Relaxed surfaces of Na2Mn8Ca6Si15BH3O45 (P1)

Miller indices refer to the conventional cell with roughly a = 9.9 Å, b = 10.5 Å, c = 10.5 Å, alpha = 59.7°, beta = 105.2°, gamma = 97.8°. A slab's termination, or an adsorbate's site, needn't be the most stable one. Unless it was free, the lattice is the bulk crystal's, which may come from another functional.

A (010) slab (2 B, 12 Ca, 6 H, 16 Mn, 4 Na, 90 O and 30 Si atoms), relaxed in r2SCAN+U with the first 88 atoms held:
160
Lattice="9.9289 0 0 2.6902 10.1333 0 0 0 33.1945" pbc="T T F"
O 9.417 3.221 11.967
O 2.453 4.036 11.964
O 5.169 5.729 12.048
O 10.778 8.334 11.961
O 3.777 9.084 11.998
O 3.81 0.633 12.101
O 6.695 1.447 12.14
O 8.098 6.507 12.079
Ca 5.941 3.61 12.511
Ca 7.314 8.647 12.539
O 1.623 1.542 13.436
Mn 0.99 3.585 13.442
Si 4.54 6.213 13.421
O 2.985 6.628 13.413
O 8.907 0.606 13.495
Si 7.356 0.986 13.51
Si 3.164 1.117 13.471
O 10.25 5.658 13.509
Si 8.699 6.071 13.483
Mn 2.318 8.695 13.469
O 4.104 2.336 14.124
O 5.44 7.451 14.069
O 7.756 4.855 14.154
O 9.14 9.907 14.208
O 4.778 4.883 14.424
O 7.095 2.327 14.521
O 8.44 7.394 14.469
O 6.122 9.948 14.507
Si 8.068 3.53 15.098
Si 3.862 3.676 15.124
O 2.324 4.101 15.13
Mn 1.766 6.106 15.082
Mn 0.356 1.118 15.227
O 9.603 3.179 15.189
O 10.894 8.081 15.236
Si 9.361 8.56 15.207
Si 5.187 8.713 15.157
O 3.634 9.132 15.17
Na 6.339 6.097 15.961
Ca 5.184 1.022 16.106
H 7.487 3.904 16.428
O 4.584 3.237 16.476
O 5.794 8.239 16.54
O 8.758 0.646 16.623
O 1.854 1.455 16.614
O 8.705 9.012 16.581
O 3.074 6.474 16.66
H 9.814 5.92 17.017
Na 1.067 3.613 17.11
Ca 2.318 8.641 17.082
O 6.584 1.598 17.944
O 3.937 0.548 18.036
Si 2.384 0.99 18.022
Si 8.12 1.113 18.001
O 5.312 5.642 18.042
Si 3.745 6.028 18.035
Mn 7.209 8.611 17.98
Mn 5.805 3.583 18.112
B 9.525 6.161 18.206
H 8.289 6.489 18.23
O 9.032 2.319 18.698
O 2.846 4.806 18.708
O 10.366 7.29 18.695
O 4.132 9.882 18.651
O 9.751 4.932 19.027
O 3.466 7.356 19.036
O 11.006 9.89 18.992
O 2.127 2.245 19.105
Si 8.831 3.703 19.649
O 7.261 4.101 19.624
Mn 5.266 1.004 19.698
Si 3.028 3.492 19.731
O 5.934 8.135 19.699
Si 4.385 8.583 19.689
Si 10.101 8.633 19.655
O 8.547 9.052 19.664
O 4.586 3.07 19.76
Mn 6.555 6.105 19.773
Ca 10.17 1.067 20.63
Ca 11.476 6.079 20.615
O 9.399 3.229 21.065
O 2.399 3.979 21.102
O 10.729 8.249 21.071
O 3.765 9.064 21.068
O 3.791 0.624 21.152
O 6.72 1.402 21.182
O 5.122 5.662 21.205
O 8.007 6.475 21.244
O 10.097 5.878 7.519
O 3.131 6.025 7.454
Na 11.633 7.691 7.486
Ca 1.625 4.166 7.574
O 1.962 1.891 7.652
H 8.28 0.961 7.957
O 3.942 0.492 8.935
Si 2.401 1.047 8.918
Si 3.803 5.918 8.882
Si 9.443 6.29 8.9
O 7.927 6.823 8.932
O 5.324 5.401 8.953
B 8.157 1.237 9.134
Mn 7.232 8.71 9.079
H 6.828 1.716 9.167
Mn 5.975 3.516 9.155
O 10.408 7.53 9.539
O 4.159 9.891 9.491
O 8.997 2.341 9.573
O 2.83 4.691 9.553
O 9.687 4.973 9.935
O 3.553 7.269 9.867
O 8.306 0.061 10.011
O 2.173 2.133 10.193
O 4.617 3.05 10.62
Si 3.038 3.441 10.64
Si 8.846 3.665 10.553
O 7.279 4.085 10.593
Mn 6.622 6.157 10.569
O 5.916 8.193 10.609
Si 4.344 8.604 10.557
Si 10.204 8.858 10.566
O 8.615 9.194 10.585
Mn 5.218 1.031 10.671
Ca 10.178 1.069 11.489
Ca 11.531 6.158 11.524
Ca 5.953 3.555 21.651
Ca 7.238 8.626 21.651
Si 4.496 6.25 22.517
O 2.926 6.611 22.514
O 8.875 0.537 22.57
Si 7.306 0.916 22.579
Si 3.235 1.094 22.598
O 1.666 1.508 22.559
Mn 0.947 3.545 22.575
O 10.179 5.6 22.596
Si 8.614 5.982 22.621
Mn 2.315 8.646 22.552
O 5.37 7.553 22.972
O 7.766 4.695 23.234
O 9.143 9.77 23.208
O 4.049 2.412 23.282
O 7.078 2.197 23.634
O 4.728 4.996 23.601
O 6.143 9.918 23.634
O 8.395 7.281 23.656
Mn 0.346 0.995 24.089
Mn 11.549 6.106 24.078
O 9.567 2.878 24.234
O 2.248 4.221 24.201
Si 9.378 8.477 24.217
Si 5.188 8.655 24.242
O 3.678 9.25 24.247
Si 8.056 3.41 24.285
Si 3.779 3.753 24.274
O 10.9 7.99 24.265
O 5.667 7.818 25.499
H 8.881 8.89 25.548
Ca 5.943 5.537 25.568
Na 5.895 2.032 25.738
O 4.455 3.663 25.701
O 7.417 3.831 25.671

A (110) slab (2 B, 12 Ca, 6 H, 16 Mn, 4 Na, 90 O and 30 Si atoms), relaxed in r2SCAN+U with the first 62 atoms held:
160
Lattice="10.4843 0 0 2.649 13.2439 0 0 0 27.9657" pbc="T T F"
O 7.758 5.161 11.612
O 6.451 11.728 11.558
O 11.697 11.721 11.625
Na 5.614 9.26 11.71
O 5.134 4.895 11.812
O 3.821 11.518 11.793
O 9.064 11.483 11.831
Ca 1.556 2.707 11.936
Ca 6.861 2.701 11.909
O 10.417 4.86 11.874
Ca 10.815 9.296 11.942
O 2.386 0.529 12.604
O 7.613 0.537 12.593
O 6.317 7.194 12.619
O 11.594 7.181 12.599
Si 8.981 4.83 12.707
Si 3.713 4.862 12.68
Si 2.458 11.441 12.735
Si 7.652 11.545 12.684
O 3.407 3.39 13.185
O 8.672 3.355 13.199
O 2.189 9.952 13.218
H 7.439 10.154 13.198
Mn 2.961 8.014 13.31
Mn 4.218 1.431 13.366
Mn 9.422 1.392 13.367
Mn 8.18 7.876 13.36
O 3.748 6.027 13.796
O 8.989 5.983 13.838
O 7.596 12.626 13.832
O 2.528 12.587 13.859
O 0.765 2.284 14.133
O 6.03 2.26 14.142
O 9.9 8.907 14.107
Mn 1.582 0.378 14.628
Mn 5.551 6.79 14.62
Mn 10.811 6.887 14.609
H 4.735 8.997 14.584
Mn 6.764 0.218 14.677
O 1.073 4.923 14.752
O 6.347 4.883 14.786
H 4.893 11.006 14.817
O 10.262 11.519 14.759
Si 0.766 3.447 15.245
Si 6.045 3.396 15.267
O 2.191 7.713 15.345
O 7.306 7.762 15.335
Si 9.974 10.037 15.253
O 3.376 1.111 15.387
O 8.662 1.065 15.399
B 4.734 9.941 15.445
Ca 2.923 5.542 15.975
Ca 8.186 5.547 16.019
Ca 12.123 12.162 16
O 9.823 3.403 16.096
Na 6.819 12.202 16.076
O 4.625 3.381 16.151
O 3.428 9.985 16.16
O 8.575 9.973 16.153
O 11.234 9.746 16.343
O 1.991 3.173 16.367
O 5.864 9.764 16.409
O 5.979 8.697 7.403
O 2.212 1.895 7.505
O 11.34 8.452 7.563
H 7.436 1.735 8.022
H 7.554 3.753 8.03
Mn 2.901 0.131 8.054
Mn 1.527 6.65 8.131
O 11.499 11.21 8.116
O 6.16 11.384 8.09
O 2.245 4.638 8.161
Mn 6.67 7.091 8.219
Mn 10.851 13.163 8.223
Si 5.91 9.85 8.485
Si 2.122 3.073 8.554
Si 11.24 9.668 8.556
O 4.747 0.669 8.795
B 7.423 2.788 8.793
O 9.954 0.61 8.857
O 3.371 7.315 8.853
O 8.517 7.328 8.885
O 9.797 9.692 9.431
O 4.484 9.759 9.367
O 0.765 2.912 9.535
O 6.134 2.884 9.515
Ca 2.863 11.774 9.529
Ca 7.965 11.869 9.542
O 3.453 2.904 9.644
Na 9.254 5.214 9.585
Ca 4.004 5.268 9.566
O 7.169 9.546 9.625
Si 4.815 1.913 9.805
O 8.55 2.731 9.761
Si 3.375 8.57 9.847
Si 8.579 8.613 9.827
O 1.942 9.464 9.785
Si 9.971 1.874 9.86
O 6.032 6.35 9.968
O 11.212 6.498 10.017
O 9.96 12.962 10.007
O 4.758 13.054 9.979
O 4.949 1.502 11.351
O 10.213 1.462 11.391
O 3.689 8.187 11.361
O 8.765 8.369 11.402
O 2.527 5.178 11.521
Si 6.342 6.02 11.511
Si 11.55 6.021 11.481
Si 5.026 12.631 11.485
Si 10.289 12.602 11.525
O 7.235 3.098 16.415
Si 2.199 8.894 16.447
Si 8.685 2.241 16.497
Si 3.393 2.279 16.487
Si 7.294 8.919 16.468
O 6.03 0.152 16.626
O 4.803 6.683 16.551
O 10.04 6.761 16.551
O 3.621 13.174 16.556
O 7.632 8.455 17.947
O 8.991 1.812 17.978
O 3.698 1.996 18.034
O 2.44 8.48 17.964
Si 5.03 6.346 18.102
Si 10.23 6.427 18.111
O 10.448 12.089 18.149
Si 3.819 12.905 18.129
Si 9.005 12.967 18.122
O 6.374 5.358 18.238
O 1.139 5.5 18.287
O 5.219 11.98 18.334
Ca 5.771 2.985 18.388
Na 10.932 3.005 18.38
O 8.99 5.356 18.425
Ca 4.42 9.648 18.392
Ca 9.518 9.762 18.436
O 3.744 5.334 18.481
O 2.584 11.841 18.507
O 7.913 11.762 18.586
O 1.227 0.949 19.069
O 6.363 0.958 19.144
O 5.083 7.604 19.067
O 10.252 7.707 19.064
Si 7.641 5.199 19.404
Si 2.372 5.499 19.416
Si 11.626 11.879 19.383
Si 6.482 11.672 19.46
Mn 3.065 1.188 19.764
O 7.495 3.644 19.814
O 11.339 10.352 19.828
Mn 8.201 1.633 19.871
Mn 6.868 8.167 19.895
Mn 12.012 8.425 19.86
O 6.246 10.137 19.854
H 2.258 4.153 20.07
O 7.521 6.384 20.436
O 2.32 6.705 20.415
O 11.545 13.088 20.387
O 6.419 12.822 20.548

A (1-10) slab (2 B, 12 Ca, 6 H, 16 Mn, 4 Na, 90 O and 30 Si atoms), relaxed in r2SCAN+U with the first 66 atoms held:
160
Lattice="10.4843 0 0 -2.74 13.2115 0 0 0 27.8989" pbc="T T F"
O 2.394 2.02 11.523
O 7.677 1.96 11.485
Si 7.459 7.754 11.506
O -1.613 8.609 11.489
O 3.629 8.645 11.526
O 1.021 8.802 11.737
O 6.258 8.869 11.748
O 5.018 2.206 11.799
O -0.219 2.288 11.799
Ca 1.446 4.41 11.947
Ca 7.928 11.04 11.95
Na 6.627 4.331 11.983
Ca 2.706 10.996 11.953
O 2.335 6.525 12.484
O 7.404 6.551 12.524
O -1.732 13.191 12.549
O 3.509 13.151 12.503
Si -0.384 8.873 12.632
Si 4.841 8.897 12.648
Si 3.606 2.267 12.67
Si 8.825 2.293 12.663
O 3.347 3.768 13.14
O -0.66 10.366 13.103
O 8.512 3.721 13.248
O 4.574 10.367 13.187
Mn 9.221 5.663 13.315
Mn 0.071 12.328 13.268
Mn 5.332 12.334 13.365
Mn 4.039 5.703 13.477
O -0.414 7.727 13.743
O 4.842 7.716 13.735
O 3.577 1.093 13.776
O 8.854 1.114 13.765
O 0.634 4.897 14.123
O 5.833 4.907 14.169
O 1.826 11.563 14.2
O 7.196 11.555 14.152
Mn 5.44 0.317 14.418
Mn 0.221 0.36 14.559
Mn 1.394 6.909 14.556
Mn 6.674 6.907 14.595
O 0.943 2.274 14.726
O 2.12 8.91 14.734
O 7.411 8.909 14.728
O 6.088 2.235 14.851
Si 0.641 3.74 15.24
Si 5.849 3.755 15.273
Si 1.809 10.372 15.298
Si 7.202 10.395 15.268
O 3.221 6.097 15.406
O 8.486 6.089 15.382
O 4.42 12.729 15.409
H -0.745 12.248 15.473
Ca 8.075 1.658 15.911
Na 2.874 1.892 15.887
Ca -1.167 8.296 15.94
Ca 4.012 8.268 15.945
O 9.692 3.763 16.115
O 0.384 10.385 16.144
O 5.754 10.452 16.129
O 4.448 3.819 16.176
O 7.082 4.024 16.395
O 1.796 4.078 16.421
O -2.052 10.621 16.377
O 3.095 10.629 16.365
B -0.746 11.338 16.371
O 3.332 11.906 7.502
O -1.921 11.953 7.522
O 2.225 5.404 7.583
O 7.112 5.498 7.697
Mn 8.032 7.2 7.904
Mn 6.722 0.519 8.029
Mn 1.515 0.561 8.067
O 2.183 2.62 8.11
O 7.303 2.655 8.095
Mn 2.963 7.143 8.138
O 3.47 9.14 8.109
O -1.901 9.166 8.123
Si -2.067 10.748 8.527
Si 3.232 10.694 8.515
Si 2.027 4.171 8.568
Si 7.059 4.178 8.609
O -0.804 6.594 8.892
O 0.545 13.15 8.863
O 5.764 13.172 8.862
H 4.505 6.079 9.075
O 0.532 4.232 9.371
Ca 0.059 8.631 9.443
O 1.751 10.709 9.354
O 7.006 10.8 9.43
Ca 9.164 2.032 9.48
Ca 4.02 2.054 9.484
O 5.621 4.134 9.466
Na 5.316 8.893 9.508
O 8.391 4.355 9.688
O -0.817 10.913 9.695
O 3.204 4.321 9.796
B 4.509 5.046 9.835
Si -0.7 5.281 9.819
O 4.379 10.998 9.751
Si 0.591 11.852 9.786
Si 5.794 11.902 9.834
O 0.63 0.776 9.939
O 5.897 0.757 9.909
O 1.954 7.347 9.898
H 7.226 7.336 10.083
H 4.685 5.489 10.996
O 0.867 12.16 11.332
Si 6.237 1.128 11.413
Si 0.968 1.155 11.444
O -0.412 5.615 11.354
Si 2.263 7.712 11.414
O 6.087 12.226 11.373
O 9.935 0.437 16.489
Si 3.229 4.926 16.518
Si 8.505 4.909 16.469
O 0.654 7.033 16.524
O 5.872 7.085 16.539
Si 4.492 11.524 16.482
H 4.616 0.564 16.633
H -0.586 11.909 17.462
Si 10.157 0.756 18.043
O 3.558 5.284 18.024
O 8.832 5.265 17.979
O 4.828 11.904 17.984
Si 4.834 0.815 18.109
O 6.239 1.705 18.139
Si 0.947 7.384 18.062
Si 6.162 7.414 18.081
O 2.368 8.263 18.148
O 1.003 1.752 18.227
O 7.568 8.347 18.178
O 8.888 1.78 18.435
Ca 0.276 4.07 18.415
Ca 5.491 4.072 18.441
Na 1.46 10.495 18.404
Ca 6.723 10.637 18.417
O 3.672 1.926 18.484
O -0.267 8.469 18.455
O 4.988 8.525 18.506
O 2.046 12.659 18.883
O 0.956 6.114 19.037
O 6.222 6.123 19.019
O 7.545 12.67 18.969
Si 2.24 1.921 19.382
Si 7.476 1.861 19.352
Si -1.67 8.529 19.353
Si 3.529 8.526 19.388
O 7.312 3.418 19.777
O -1.837 10.107 19.756
Mn 3.799 12.033 19.809
O 2.046 3.448 19.872
Mn 2.702 5.521 19.911
Mn 7.979 5.522 19.852
O 3.331 10.045 19.855
Mn -1.266 12.065 19.938
O 2.186 0.633 20.31
O 7.285 0.633 20.321
O 3.442 7.294 20.379
O 8.662 7.334 20.372
